Relaxed structures from a DFT study of Co at the coincidence interface of Ru(0001) with β-Si3N4(0001)

They can include metastable forms and reference structures, such as a clean host or a free molecule. Learned potentials proposed many of the starting structures, and made any amorphous part.

A slab (CoN96Ru149Si72, net moment 2.1 μB), relaxed in r2SCAN with the first 67 atoms held:
318
Lattice="13.5215 0 0 -6.7608 11.71 0 0 0 35.77" pbc="T T F"
N 11.282 1.07 15.294
N 2.063 1.39 15.295
N 6.953 1.432 15.294
N 4.525 4.998 15.295
N 0.169 5.326 15.295
N 8.827 5.316 15.28
N -2.257 8.893 15.28
N 2.044 9.211 15.294
N 6.948 9.215 15.28
Si 5.221 1.648 15.429
Si -1.186 2.462 15.429
Si 9.543 3.704 15.356
Si -1.563 5.524 15.421
Si 5.563 6.399 15.421
Si 2.723 7.604 15.429
Si 5.194 9.401 15.356
Si -1.219 10.318 15.356
Si -4.003 11.5 15.421
N 4.496 0.027 15.486
N -2.228 3.9 15.486
N 4.488 7.787 15.486
N 9.013 0.001 16.692
Si 10.805 0.17 16.692
Si 7.971 1.469 16.692
N 8.974 2.833 16.679
N 2.252 3.904 16.69
Si 8.375 6.158 16.708
N -4.508 7.808 16.66
Si -2.761 8.08 16.708
Si 7.904 9.185 16.708
Si 1.502 10.075 16.692
N -0.181 10.261 16.679
N 4.724 10.329 16.679
Si 1.597 2.174 16.758
N -0.166 2.264 16.848
N 4.882 2.631 16.848
Si 4.079 4.202 16.758
Si 1.082 5.337 16.758
N 2.041 6.818 16.848
N -2.109 6.414 16.856
N 6.606 6.427 16.856
N -4.501 10.583 16.856
Ru -3.128 5.488 18.645
Ru 6.313 7.772 18.645
Ru -3.189 10.163 18.645
Ru 2.24 0.791 18.666
Ru -0.457 0.888 18.69
Ru 6.22 3.066 18.69
Ru 9.002 3.11 18.708
Ru 4.955 5.45 18.666
Ru 7.588 5.405 18.734
Ru -0.438 5.472 18.666
Ru -1.716 7.775 18.734
Ru 0.995 7.76 18.69
Ru -0.434 10.147 18.708
Ru -5.877 10.243 18.734
Ru 4.95 10.166 18.708
Ru 4.944 0.763 18.763
Ru 3.578 3.05 18.85
Ru -1.814 3.144 18.763
Ru 0.849 3.183 18.85
Ru 2.329 5.48 18.85
Ru -4.508 7.808 18.815
Ru 3.627 7.806 18.763
Ru 7.614 0.785 18.866
Ru 10.392 0.82 18.866
Ru 2.272 10.108 18.866
N 4.504 0.002 6.499
N -2.253 3.906 6.499
N 4.506 7.806 6.499
N 11.256 1.064 6.699
N 2.05 1.436 6.705
N 6.972 1.412 6.699
N 4.492 4.963 6.705
N 0.216 5.315 6.705
N 8.809 5.338 6.693
N -2.268 8.867 6.693
N 2.051 9.238 6.699
N 6.976 9.219 6.693
Si 2.809 0.046 6.944
Si 5.39 1.45 6.944
Si 12.079 2.415 6.944
Si 9.57 3.949 6.933
Si -1.367 5.352 6.944
Si 5.316 6.315 6.944
Si 2.81 7.849 6.944
Si 5.393 9.256 6.932
Si -1.444 10.219 6.932
Si 10.763 0.187 8.048
Si 7.977 1.423 8.048
Si 8.298 6.202 8.045
Si -2.76 7.992 8.045
Si 7.98 9.23 8.044
Si 1.539 10.103 8.048
N 9.013 0.001 8.077
Si 1.538 2.299 8.057
N 9.059 2.851 8.139
N 2.252 3.905 8.086
Si 4.001 4.089 8.056
Si 1.219 5.327 8.057
N -4.508 7.808 8.07
N 4.697 10.246 8.139
N -0.238 10.326 8.139
N 4.696 2.439 8.153
N -0.238 2.521 8.153
N -2.064 6.343 8.15
N 6.522 6.423 8.15
N 2.3 6.754 8.153
N -4.462 10.658 8.15
N 4.505 0.001 9.552
N 11.294 1.003 9.568
N 1.978 1.429 9.575
N 7.005 1.476 9.568
Si 5.247 1.623 9.622
Si -1.221 2.451 9.622
Si 9.491 3.737 9.605
N -2.255 3.905 9.552
N 4.534 4.905 9.575
N 8.739 5.332 9.562
N 0.245 5.38 9.575
Si -1.512 5.526 9.62
Si 5.539 6.354 9.62
Si 2.731 7.639 9.622
N 4.507 7.807 9.552
N -2.227 8.808 9.562
N 1.98 9.235 9.568
N 7.007 9.283 9.562
Si 5.249 9.43 9.605
Si -1.222 10.257 9.605
Si -4.031 11.544 9.62
N 9.013 0.001 11.018
Si 10.769 0.186 11.004
Si 7.976 1.43 11.004
Si 1.534 2.293 11.013
N -0.229 2.47 11.049
N 4.736 2.473 11.049
N 9.012 2.868 11.026
N 2.252 3.905 11.024
Si 4.007 4.088 11.013
Si 1.216 5.333 11.013
Si 8.294 6.198 10.998
N -2.024 6.376 11.046
N 6.531 6.372 11.046
N 2.251 6.771 11.049
N -4.508 7.808 11.004
Si -2.754 7.99 10.998
Si 7.979 9.236 10.998
Si 1.534 10.099 11.004
N -0.229 10.277 11.026
N 4.735 10.279 11.026
N -4.51 10.675 11.046
N 11.289 1.031 12.449
N 6.984 1.457 12.449
N 8.771 5.327 12.44
N -2.239 8.838 12.44
N 2.007 9.226 12.449
N 6.986 9.258 12.439
N 4.503 0.003 12.497
N 2.009 1.422 12.458
Si 5.223 1.619 12.5
Si -1.212 2.475 12.5
Si 9.512 3.72 12.466
N -2.251 3.907 12.497
N 4.524 4.935 12.458
N 0.224 5.357 12.458
Si -1.535 5.52 12.496
Si 5.546 6.377 12.496
Si 2.747 7.62 12.5
N 4.506 7.804 12.497
Si 5.224 9.419 12.466
Si -1.218 10.284 12.466
Si -4.013 11.527 12.496
N 9.013 0.001 13.916
Si 10.776 0.182 13.882
Si 7.975 1.437 13.882
Si 1.538 2.287 13.894
N -0.219 2.464 13.943
N 4.735 2.485 13.943
N 9.019 2.868 13.893
N 2.252 3.905 13.923
Si 4.011 4.094 13.894
Si 1.209 5.333 13.894
Si 8.296 6.196 13.872
N -2.031 6.381 13.939
N 6.539 6.376 13.939
N 2.241 6.765 13.943
N -4.508 7.808 13.895
Si -2.754 7.993 13.872
Si 7.975 9.235 13.872
Si 1.528 10.094 13.882
N -0.233 10.283 13.893
N 4.732 10.273 13.893
N -4.511 10.667 13.939
Ru 0.914 1.538 20.808
Ru 3.59 1.503 20.829
Ru 6.286 1.566 20.816
Ru 11.733 1.576 20.817
Ru -0.495 3.942 20.829
Ru 4.968 3.925 20.806
Ru 7.648 3.887 20.793
Ru 10.34 3.92 20.769
Ru 0.874 6.242 20.806
Ru 9.008 6.203 20.79
Ru 3.66 6.261 20.827
Ru -3.118 8.603 20.792
Ru -0.434 8.584 20.795
Ru 2.26 8.562 20.819
Ru 4.985 8.6 20.768
Ru 7.627 8.61 20.789
Ru -1.806 10.896 20.767
Ru 6.304 10.945 20.794
Ru 8.991 1.58 20.888
Ru 2.252 3.901 20.854
Ru -1.829 6.234 20.87
Ru 6.312 6.27 20.878
Ru -4.49 10.912 20.87
Ru 0.893 10.897 20.888
Ru 3.634 10.936 20.888
Ru 2.248 0.774 22.945
Ru 0.884 3.118 22.95
Ru 3.617 3.111 22.948
Ru -0.456 5.472 22.944
Ru 2.254 5.482 22.947
Ru 4.964 5.465 22.944
Ru 7.664 5.46 22.939
Ru 10.349 5.46 22.946
Ru -1.803 7.811 22.941
Ru 6.311 7.825 22.946
Ru -3.145 10.14 22.947
Ru 7.656 10.151 22.941
Ru 4.962 0.764 22.965
Ru 7.645 0.777 22.959
Ru 10.369 0.796 22.958
Ru 13.065 0.784 22.956
Ru 6.306 3.118 22.96
Ru 9.012 3.144 22.953
Ru 11.701 3.128 22.965
Ru -4.509 7.807 22.965
Ru 0.906 7.809 22.954
Ru 3.615 7.818 22.97
Ru -0.471 10.138 22.956
Ru 2.265 10.141 22.958
Ru 4.976 10.142 22.955
Ru 0.904 1.56 25.112
Ru 3.601 1.56 25.11
Ru 6.306 1.563 25.117
Ru 9.012 1.561 25.114
Ru 11.72 1.559 25.117
Ru -0.451 3.905 25.11
Ru 2.253 3.901 25.091
Ru 4.951 3.904 25.107
Ru 7.661 3.905 25.104
Ru 10.361 3.906 25.114
Ru -1.807 6.243 25.116
Ru 0.899 6.24 25.112
Ru 3.604 6.239 25.105
Ru 6.31 6.247 25.115
Ru 9.011 6.241 25.098
Ru -3.155 8.584 25.105
Ru -0.453 8.584 25.107
Ru 2.251 8.58 25.117
Ru 4.962 8.589 25.108
Ru 7.66 8.589 25.097
Ru -4.507 10.923 25.116
Ru -1.806 10.922 25.113
Ru 0.9 10.925 25.116
Ru 3.605 10.928 25.116
Ru 6.312 10.927 25.112
Ru -0.449 0.78 27.247
Ru 2.256 0.776 27.24
Ru 7.661 0.778 27.241
Ru 10.362 0.775 27.244
Ru 0.897 3.118 27.24
Ru 3.604 3.119 27.246
Ru 6.307 3.124 27.242
Ru 9.011 3.122 27.246
Ru 11.719 3.119 27.25
Ru -0.452 5.463 27.238
Ru 2.251 5.46 27.243
Ru 4.969 5.47 27.22
Ru 7.651 5.472 27.223
Ru 10.364 5.462 27.245
Ru -1.806 7.804 27.24
Ru 0.897 7.801 27.249
Ru 3.607 7.801 27.246
Ru 6.312 7.794 27.22
Ru 9.012 7.802 27.248
Ru -3.156 10.143 27.243
Ru -0.452 10.144 27.246
Ru 2.252 10.146 27.243
Ru 4.958 10.147 27.246
Ru 7.661 10.143 27.245
Ru 4.956 0.777 27.251
Ru 0.902 1.556 29.29
Ru 3.617 1.577 29.289
Ru 6.31 1.559 29.291
Ru 9 1.578 29.289
Ru 11.716 1.551 29.289
Ru -0.453 3.903 29.289
Ru 2.246 3.895 29.281
Ru 4.947 3.901 29.281
Ru 7.668 3.903 29.28
Ru 10.369 3.898 29.288
Ru -1.828 6.241 29.294
Ru 0.928 6.241 29.29
Ru 3.586 6.236 29.281
Co 6.307 6.234 29.268
Ru 9.031 6.237 29.282
Ru -3.155 8.583 29.294
Ru -0.454 8.586 29.288
Ru 2.249 8.582 29.291
Ru 4.964 8.584 29.278
Ru 7.655 8.583 29.279
Ru -4.521 10.906 29.295
Ru -1.804 10.925 29.289
Ru 0.899 10.927 29.289
Ru 3.615 10.905 29.29
Ru 6.31 10.932 29.287

A slab (CoN96Ru149Si72, net moment 2.7 μB), relaxed in r2SCAN with the first 67 atoms held:
318
Lattice="13.5215 0 0 -6.7608 11.71 0 0 0 35.77" pbc="T T F"
N 11.282 1.07 15.294
N 2.063 1.39 15.295
N 6.953 1.432 15.294
N 4.525 4.998 15.295
N 0.169 5.326 15.295
N 8.827 5.316 15.28
N -2.257 8.893 15.28
N 2.044 9.211 15.294
N 6.948 9.215 15.28
Si 5.221 1.648 15.429
Si -1.186 2.462 15.429
Si 9.543 3.704 15.356
Si -1.563 5.524 15.421
Si 5.563 6.399 15.421
Si 2.723 7.604 15.429
Si 5.194 9.401 15.356
Si -1.219 10.318 15.356
Si -4.003 11.5 15.421
N 4.496 0.027 15.486
N -2.228 3.9 15.486
N 4.488 7.787 15.486
N 9.013 0.001 16.692
Si 10.805 0.17 16.692
Si 7.971 1.469 16.692
N 8.974 2.833 16.679
N 2.252 3.904 16.69
Si 8.375 6.158 16.708
N -4.508 7.808 16.66
Si -2.761 8.08 16.708
Si 7.904 9.185 16.708
Si 1.502 10.075 16.692
N -0.181 10.261 16.679
N 4.724 10.329 16.679
Si 1.597 2.174 16.758
N -0.166 2.264 16.848
N 4.882 2.631 16.848
Si 4.079 4.202 16.758
Si 1.082 5.337 16.758
N 2.041 6.818 16.848
N -2.109 6.414 16.856
N 6.606 6.427 16.856
N -4.501 10.583 16.856
Ru -3.128 5.488 18.645
Ru 6.313 7.772 18.645
Ru -3.189 10.163 18.645
Ru 2.24 0.791 18.666
Ru -0.457 0.888 18.69
Ru 6.22 3.066 18.69
Ru 9.002 3.11 18.708
Ru 4.955 5.45 18.666
Ru 7.588 5.405 18.734
Ru -0.438 5.472 18.666
Ru -1.716 7.775 18.734
Ru 0.995 7.76 18.69
Ru -0.434 10.147 18.708
Ru -5.877 10.243 18.734
Ru 4.95 10.166 18.708
Ru 4.944 0.763 18.763
Ru 3.578 3.05 18.85
Ru -1.814 3.144 18.763
Ru 0.849 3.183 18.85
Ru 2.329 5.48 18.85
Ru -4.508 7.808 18.815
Ru 3.627 7.806 18.763
Ru 7.614 0.785 18.866
Ru 10.392 0.82 18.866
Ru 2.272 10.108 18.866
N 4.504 0.002 6.5
N -2.253 3.906 6.5
N 4.507 7.806 6.5
N 11.256 1.064 6.7
N 2.05 1.435 6.706
N 6.972 1.413 6.7
N 4.492 4.964 6.706
N 0.216 5.315 6.706
N 8.81 5.338 6.694
N -2.267 8.867 6.694
N 2.051 9.238 6.7
N 6.976 9.219 6.694
Si 2.809 0.046 6.945
Si 5.39 1.45 6.945
Si 12.079 2.415 6.946
Si 9.57 3.949 6.934
Si -1.367 5.352 6.945
Si 5.316 6.316 6.945
Si 2.81 7.849 6.945
Si 5.393 9.256 6.934
Si -1.444 10.22 6.933
Si 10.762 0.188 8.049
Si 7.978 1.423 8.049
Si 8.299 6.202 8.046
Si -2.76 7.992 8.046
Si 7.98 9.23 8.046
Si 1.539 10.104 8.049
N 9.013 0.001 8.077
Si 1.538 2.298 8.058
N 9.059 2.851 8.14
N 2.252 3.905 8.085
Si 4.001 4.089 8.058
Si 1.219 5.326 8.058
N -4.508 7.808 8.07
N 4.698 10.247 8.14
N -0.238 10.326 8.14
N 4.696 2.44 8.154
N -0.238 2.521 8.154
N -2.063 6.343 8.151
N 6.522 6.423 8.151
N 2.299 6.754 8.154
N -4.462 10.658 8.151
N 4.506 0.001 9.552
N 11.294 1.003 9.569
N 1.979 1.429 9.576
N 7.005 1.476 9.569
Si 5.248 1.623 9.623
Si -1.221 2.451 9.623
Si 9.491 3.737 9.606
N -2.255 3.905 9.552
N 4.533 4.906 9.576
N 8.739 5.333 9.562
N 0.246 5.379 9.576
Si -1.512 5.526 9.621
Si 5.539 6.354 9.621
Si 2.731 7.639 9.623
N 4.507 7.807 9.552
N -2.227 8.808 9.562
N 1.98 9.235 9.569
N 7.007 9.283 9.562
Si 5.249 9.43 9.606
Si -1.222 10.257 9.606
Si -4.03 11.544 9.621
N 9.013 0.001 11.018
Si 10.769 0.186 11.005
Si 7.976 1.429 11.005
Si 1.534 2.293 11.014
N -0.229 2.47 11.049
N 4.736 2.473 11.049
N 9.012 2.868 11.027
N 2.252 3.904 11.024
Si 4.007 4.088 11.014
Si 1.216 5.333 11.014
Si 8.294 6.198 10.999
N -2.023 6.376 11.046
N 6.531 6.372 11.046
N 2.25 6.771 11.049
N -4.508 7.808 11.004
Si -2.754 7.99 10.999
Si 7.979 9.236 10.999
Si 1.534 10.099 11.005
N -0.229 10.277 11.027
N 4.736 10.28 11.027
N -4.511 10.675 11.046
N 11.288 1.031 12.45
N 6.984 1.457 12.45
N 8.771 5.327 12.44
N -2.239 8.839 12.44
N 2.007 9.226 12.45
N 6.986 9.258 12.44
N 4.503 0.003 12.497
N 2.009 1.422 12.458
Si 5.223 1.619 12.501
Si -1.212 2.475 12.501
Si 9.512 3.72 12.467
N -2.251 3.907 12.496
N 4.524 4.935 12.458
N 0.224 5.357 12.458
Si -1.535 5.52 12.497
Si 5.545 6.377 12.497
Si 2.747 7.62 12.501
N 4.506 7.804 12.496
Si 5.224 9.419 12.467
Si -1.218 10.284 12.467
Si -4.014 11.527 12.497
N 9.013 0.001 13.916
Si 10.776 0.182 13.882
Si 7.976 1.437 13.882
Si 1.537 2.287 13.895
N -0.219 2.465 13.943
N 4.735 2.485 13.943
N 9.019 2.868 13.894
N 2.252 3.905 13.923
Si 4.011 4.094 13.895
Si 1.209 5.333 13.895
Si 8.296 6.196 13.873
N -2.031 6.381 13.94
N 6.539 6.376 13.94
N 2.241 6.765 13.943
N -4.508 7.808 13.895
Si -2.754 7.993 13.873
Si 7.976 9.235 13.873
Si 1.528 10.094 13.882
N -0.233 10.283 13.894
N 4.732 10.273 13.894
N -4.511 10.667 13.939
Ru 0.914 1.538 20.808
Ru 3.59 1.501 20.829
Ru 6.286 1.565 20.815
Ru 11.734 1.574 20.817
Ru -0.494 3.941 20.834
Ru 4.968 3.925 20.808
Ru 7.648 3.887 20.795
Ru 10.34 3.919 20.768
Ru 0.873 6.241 20.807
Ru 9.008 6.202 20.79
Ru 3.661 6.261 20.828
Ru -3.118 8.603 20.791
Ru -0.434 8.584 20.794
Ru 2.259 8.562 20.817
Ru 4.984 8.6 20.769
Ru 7.627 8.61 20.791
Ru -1.807 10.896 20.767
Ru 6.304 10.945 20.793
Ru 8.99 1.579 20.888
Ru 2.251 3.901 20.854
Ru -1.829 6.234 20.871
Ru 6.312 6.27 20.871
Ru -4.492 10.912 20.875
Ru 0.894 10.898 20.887
Ru 3.634 10.937 20.894
Ru 2.247 0.776 22.946
Ru 0.885 3.116 22.95
Ru 3.618 3.111 22.948
Ru -0.457 5.472 22.945
Ru 2.256 5.482 22.947
Ru 4.963 5.465 22.944
Ru 7.665 5.461 22.939
Ru 10.348 5.459 22.946
Ru -1.802 7.811 22.94
Ru 6.311 7.824 22.947
Ru -3.143 10.14 22.948
Ru 7.654 10.149 22.942
Ru 4.962 0.764 22.964
Ru 7.645 0.777 22.957
Ru 10.368 0.798 22.959
Ru 13.066 0.782 22.963
Ru 6.306 3.117 22.953
Ru 9.011 3.144 22.953
Ru 11.699 3.127 22.965
Ru 0.906 7.809 22.953
Ru 3.616 7.818 22.964
Ru 9.012 7.806 22.958
Ru -0.471 10.138 22.954
Ru 2.264 10.14 22.958
Ru 4.978 10.139 22.956
Ru 0.889 1.553 25.104
Ru 3.601 1.56 25.107
Ru 6.306 1.56 25.118
Ru 9.012 1.562 25.112
Ru 11.735 1.552 25.108
Ru -0.451 3.904 25.107
Ru 2.254 3.899 25.086
Ru 4.953 3.902 25.11
Ru 7.659 3.903 25.107
Ru 10.359 3.903 25.11
Ru -1.808 6.243 25.113
Ru 0.9 6.239 25.109
Ru 3.604 6.24 25.112
Ru 6.31 6.246 25.114
Ru 9.012 6.243 25.106
Ru -3.155 8.583 25.1
Ru -0.453 8.582 25.108
Ru 2.251 8.579 25.112
Ru 4.963 8.586 25.112
Ru 7.659 8.586 25.101
Ru -4.507 10.923 25.114
Ru -1.805 10.922 25.111
Ru 0.901 10.925 25.113
Ru 3.604 10.927 25.113
Ru 6.313 10.942 25.104
Co -0.449 0.777 27.227
Ru 2.242 0.776 27.23
Ru 7.674 0.776 27.241
Ru 10.375 0.776 27.234
Ru 0.893 3.11 27.234
Ru 3.604 3.117 27.241
Ru 6.307 3.121 27.249
Ru 9.011 3.119 27.241
Ru 11.723 3.112 27.243
Ru 2.245 5.45 27.241
Ru -0.453 5.461 27.233
Ru 4.957 5.46 27.237
Ru 7.66 5.461 27.24
Ru 10.369 5.452 27.243
Ru -1.81 7.801 27.238
Ru 0.902 7.798 27.247
Ru 6.311 7.804 27.243
Ru -3.156 10.141 27.24
Ru -0.452 10.146 27.239
Ru 2.251 10.143 27.239
Ru 4.962 10.155 27.234
Ru 7.658 10.151 27.233
Ru 4.942 0.775 27.25
Ru 3.612 7.813 27.251
Ru 9.007 7.814 27.254
Ru 11.732 1.548 29.263
Ru 0.885 1.552 29.264
Ru 3.593 1.554 29.287
Ru 6.309 1.552 29.281
Ru 9.024 1.555 29.288
Ru -0.454 3.906 29.273
Ru 2.245 3.888 29.279
Ru 4.96 3.901 29.288
Ru 7.654 3.904 29.288
Ru 10.371 3.891 29.285
Ru -1.802 6.241 29.292
Ru 0.902 6.24 29.287
Ru 3.599 6.244 29.28
Ru 6.307 6.23 29.293
Ru 9.017 6.243 29.282
Ru -3.154 8.582 29.29
Ru -0.454 8.583 29.282
Ru 2.248 8.58 29.287
Ru 4.963 8.595 29.286
Ru 7.657 8.594 29.288
Ru -4.504 10.923 29.279
Ru -1.804 10.921 29.287
Ru 0.9 10.924 29.288
Ru 3.597 10.922 29.274
Ru 6.31 10.937 29.262

A slab (CoN96Ru150Si72, net moment 1 μB), relaxed in r2SCAN with the first 67 atoms held:
319
Lattice="13.5215 0 0 -6.7608 11.71 0 0 0 35.77" pbc="T T F"
N 11.282 1.07 15.294
N 2.063 1.39 15.295
N 6.953 1.432 15.294
N 4.525 4.998 15.295
N 0.169 5.326 15.295
N 8.827 5.316 15.28
N -2.257 8.893 15.28
N 2.044 9.211 15.294
N 6.948 9.215 15.28
Si 5.221 1.648 15.429
Si -1.186 2.462 15.429
Si 9.543 3.704 15.356
Si -1.563 5.524 15.421
Si 5.563 6.399 15.421
Si 2.723 7.604 15.429
Si 5.194 9.401 15.356
Si -1.219 10.318 15.356
Si -4.003 11.5 15.421
N 4.496 0.027 15.486
N -2.228 3.9 15.486
N 4.488 7.787 15.486
N 9.013 0.001 16.692
Si 10.805 0.17 16.692
Si 7.971 1.469 16.692
N 8.974 2.833 16.679
N 2.252 3.904 16.69
Si 8.375 6.158 16.708
N -4.508 7.808 16.66
Si -2.761 8.08 16.708
Si 7.904 9.185 16.708
Si 1.502 10.075 16.692
N -0.181 10.261 16.679
N 4.724 10.329 16.679
Si 1.597 2.174 16.758
N -0.166 2.264 16.848
N 4.882 2.631 16.848
Si 4.079 4.202 16.758
Si 1.082 5.337 16.758
N 2.041 6.818 16.848
N -2.109 6.414 16.856
N 6.606 6.427 16.856
N -4.501 10.583 16.856
Ru -3.128 5.488 18.645
Ru 6.313 7.772 18.645
Ru -3.189 10.163 18.645
Ru 2.24 0.791 18.666
Ru -0.457 0.888 18.69
Ru 6.22 3.066 18.69
Ru 9.002 3.11 18.708
Ru 4.955 5.45 18.666
Ru 7.588 5.405 18.734
Ru -0.438 5.472 18.666
Ru -1.716 7.775 18.734
Ru 0.995 7.76 18.69
Ru -0.434 10.147 18.708
Ru -5.877 10.243 18.734
Ru 4.95 10.166 18.708
Ru 4.944 0.763 18.763
Ru 3.578 3.05 18.85
Ru -1.814 3.144 18.763
Ru 0.849 3.183 18.85
Ru 2.329 5.48 18.85
Ru -4.508 7.808 18.815
Ru 3.627 7.806 18.763
Ru 7.614 0.785 18.866
Ru 10.392 0.82 18.866
Ru 2.272 10.108 18.866
Co 6.285 11.46 6.269
N 4.502 0.019 6.504
N 11.274 3.843 6.512
N 4.539 7.854 6.503
N 1.888 1.315 6.715
N 6.984 1.421 6.69
Si -1.168 2.369 6.701
N 4.506 4.995 6.714
N 0.201 5.306 6.703
N 8.813 5.313 6.706
N -2.278 8.887 6.679
N 2.061 9.236 6.69
N 6.946 9.619 6.745
N 11.56 0.873 6.767
Si 5.274 9.457 6.81
Si 5.405 1.457 6.944
Si 9.607 3.938 6.948
Si -1.386 5.299 6.941
Si 2.836 7.855 6.943
Si -1.439 10.227 6.93
Si 2.821 0.028 6.979
Si 5.313 6.359 6.958
Si 7.985 1.43 8.047
Si 4.005 4.099 8.049
Si 1.215 5.315 8.04
Si 8.3 6.201 8.037
N 8.986 7.831 8.018
Si -2.767 7.992 8.022
Si 1.55 10.101 8.04
N 9.021 0.011 8.051
Si 10.769 0.155 8.111
Si 1.516 2.288 8.073
N 4.686 2.434 8.141
N 9.091 2.826 8.14
N 2.263 3.887 8.054
N -2.074 6.34 8.131
N 6.529 6.47 8.149
N 2.306 6.748 8.14
Si 7.98 9.279 8.074
N -0.232 10.33 8.132
N -0.221 2.538 8.175
N 4.603 10.203 8.228
N -4.405 10.643 8.195
N -2.228 8.803 9.548
N 4.522 0.003 9.561
N 11.285 1.022 9.576
N 1.998 1.425 9.582
N 7.009 1.483 9.561
Si 5.253 1.626 9.621
Si -1.218 2.471 9.591
Si 9.503 3.737 9.604
N -2.254 3.922 9.557
N 4.544 4.897 9.57
N 8.736 5.333 9.556
N 0.25 5.385 9.566
Si -1.511 5.535 9.61
Si 5.54 6.353 9.623
Si 2.723 7.629 9.619
N 4.496 7.783 9.574
N 1.97 9.228 9.564
N 6.994 9.283 9.563
Si 5.224 9.403 9.622
Si -1.215 10.25 9.602
Si -4.006 11.546 9.65
N 9.014 -0.001 11.009
Si 10.773 0.186 11.012
Si 7.979 1.432 11.002
Si 1.528 2.294 11.013
N -0.233 2.47 11.042
N 4.739 2.473 11.046
N 9.012 2.871 11.025
N 2.253 3.904 11.015
Si 4.008 4.087 11.01
Si 1.213 5.332 11.008
Si 8.294 6.196 10.995
N -2.019 6.382 11.041
N 6.533 6.37 11.047
N 2.245 6.768 11.049
N -4.508 7.808 10.99
Si -2.752 7.99 10.991
Si 7.975 9.234 11.001
Si 1.535 10.095 11.002
N -0.229 10.272 11.024
N 4.735 10.275 11.043
N -4.508 10.672 11.059
N 6.985 1.456 12.446
N 8.773 5.329 12.438
N -2.241 8.839 12.435
N 2.006 9.224 12.448
N 6.986 9.254 12.443
N 4.502 0.004 12.498
N 11.288 1.032 12.453
N 2.007 1.423 12.459
Si 5.224 1.619 12.499
Si -1.21 2.477 12.493
Si 9.514 3.721 12.466
N -2.252 3.908 12.497
N 4.524 4.934 12.455
N 0.223 5.355 12.455
Si -1.535 5.521 12.492
Si 5.545 6.376 12.497
Si 2.746 7.618 12.499
N 4.506 7.803 12.503
Si 5.223 9.419 12.475
Si -1.219 10.284 12.465
Si -4.015 11.528 12.505
N 9.013 0.001 13.914
Si 10.776 0.182 13.883
Si 7.976 1.437 13.881
Si 1.535 2.288 13.895
N -0.22 2.465 13.942
N 4.737 2.485 13.941
N 9.018 2.869 13.893
N 2.252 3.905 13.921
Si 4.01 4.094 13.894
Si 1.208 5.333 13.893
Si 8.297 6.195 13.871
N -2.029 6.381 13.937
N 6.54 6.374 13.939
N 2.24 6.765 13.943
N -4.507 7.807 13.892
Si -2.752 7.993 13.87
Si 7.976 9.233 13.874
Si 1.528 10.093 13.881
N -0.233 10.282 13.892
N 4.732 10.274 13.899
N -4.512 10.666 13.943
Ru 0.914 1.538 20.808
Ru 3.59 1.502 20.829
Ru 6.286 1.565 20.815
Ru 11.734 1.576 20.816
Ru -0.495 3.942 20.829
Ru 4.968 3.925 20.808
Ru 7.649 3.887 20.795
Ru 10.34 3.92 20.769
Ru 0.873 6.242 20.806
Ru 9.008 6.202 20.791
Ru 3.66 6.261 20.828
Ru -3.118 8.603 20.791
Ru -0.434 8.584 20.795
Ru 2.259 8.562 20.817
Ru 4.985 8.6 20.769
Ru 7.627 8.61 20.791
Ru -1.807 10.896 20.767
Ru 6.304 10.945 20.794
Ru 8.99 1.58 20.888
Ru 2.252 3.902 20.854
Ru -1.828 6.235 20.871
Ru 6.312 6.271 20.871
Ru -4.489 10.912 20.87
Ru 0.894 10.898 20.888
Ru 3.634 10.936 20.889
Ru 2.248 0.774 22.945
Ru 0.883 3.118 22.949
Ru 3.617 3.111 22.948
Ru -0.456 5.471 22.944
Ru 2.256 5.483 22.948
Ru 4.964 5.465 22.944
Ru 7.664 5.461 22.939
Ru 10.348 5.46 22.947
Ru -1.802 7.811 22.94
Ru 6.311 7.824 22.947
Ru -3.144 10.14 22.947
Ru 7.656 10.149 22.94
Ru 4.962 0.764 22.965
Ru 7.645 0.776 22.958
Ru 10.369 0.796 22.958
Ru 13.065 0.784 22.954
Ru 6.306 3.118 22.953
Ru 9.012 3.144 22.954
Ru 11.701 3.128 22.964
Ru 0.906 7.809 22.953
Ru 3.616 7.819 22.965
Ru 9.013 7.807 22.959
Ru -0.471 10.138 22.954
Ru 2.265 10.14 22.957
Ru 4.976 10.14 22.955
Ru 0.903 1.561 25.111
Ru 3.601 1.559 25.109
Ru 6.306 1.562 25.115
Ru 9.011 1.56 25.114
Ru 11.722 1.56 25.116
Ru -0.451 3.904 25.109
Ru 2.252 3.901 25.088
Ru 4.954 3.903 25.111
Ru 7.659 3.904 25.107
Ru 10.361 3.905 25.112
Ru -1.807 6.244 25.115
Ru 0.899 6.24 25.111
Ru 3.606 6.24 25.11
Ru 6.31 6.246 25.114
Ru 9.01 6.242 25.103
Ru -3.155 8.584 25.102
Ru -0.453 8.583 25.107
Ru 2.251 8.579 25.114
Ru 4.961 8.587 25.113
Ru 7.661 8.587 25.102
Ru -4.507 10.924 25.116
Ru -1.806 10.922 25.113
Ru 0.901 10.925 25.115
Ru 3.605 10.928 25.116
Ru 6.311 10.928 25.109
Ru -0.449 0.778 27.248
Ru 2.252 0.778 27.237
Ru 4.955 0.776 27.25
Ru 7.661 0.777 27.24
Ru 10.365 0.777 27.241
Ru 0.9 3.12 27.241
Ru 3.604 3.118 27.241
Ru 6.307 3.121 27.248
Ru 9.011 3.121 27.241
Ru -0.453 5.46 27.237
Ru 2.253 5.461 27.24
Ru 4.956 5.461 27.236
Ru 7.662 5.463 27.239
Ru 10.362 5.463 27.242
Ru -1.807 7.804 27.24
Ru 0.898 7.801 27.249
Ru 6.311 7.804 27.242
Ru -3.157 10.142 27.242
Ru -0.452 10.143 27.241
Ru 2.252 10.145 27.242
Ru 4.958 10.146 27.241
Ru 7.661 10.143 27.24
Ru 11.717 3.121 27.251
Ru 3.606 7.803 27.251
Ru 9.013 7.803 27.253
Ru 0.899 1.561 29.289
Ru 3.605 1.556 29.288
Ru 6.309 1.559 29.288
Ru 9.012 1.557 29.288
Ru 11.718 1.556 29.288
Ru -0.453 3.899 29.288
Ru 2.253 3.899 29.281
Ru 4.953 3.897 29.288
Ru 7.662 3.9 29.287
Ru 10.363 3.901 29.288
Ru -1.803 6.241 29.293
Ru 0.903 6.24 29.288
Ru 3.604 6.242 29.288
Ru 6.307 6.241 29.293
Ru 9.012 6.241 29.29
Ru -3.156 8.583 29.29
Ru -0.454 8.584 29.288
Ru 2.25 8.581 29.288
Ru 4.96 8.584 29.288
Ru 7.66 8.583 29.29
Ru -4.509 10.927 29.294
Ru -1.806 10.923 29.288
Ru 0.901 10.926 29.288
Ru 3.603 10.927 29.289
Ru 6.31 10.923 29.287
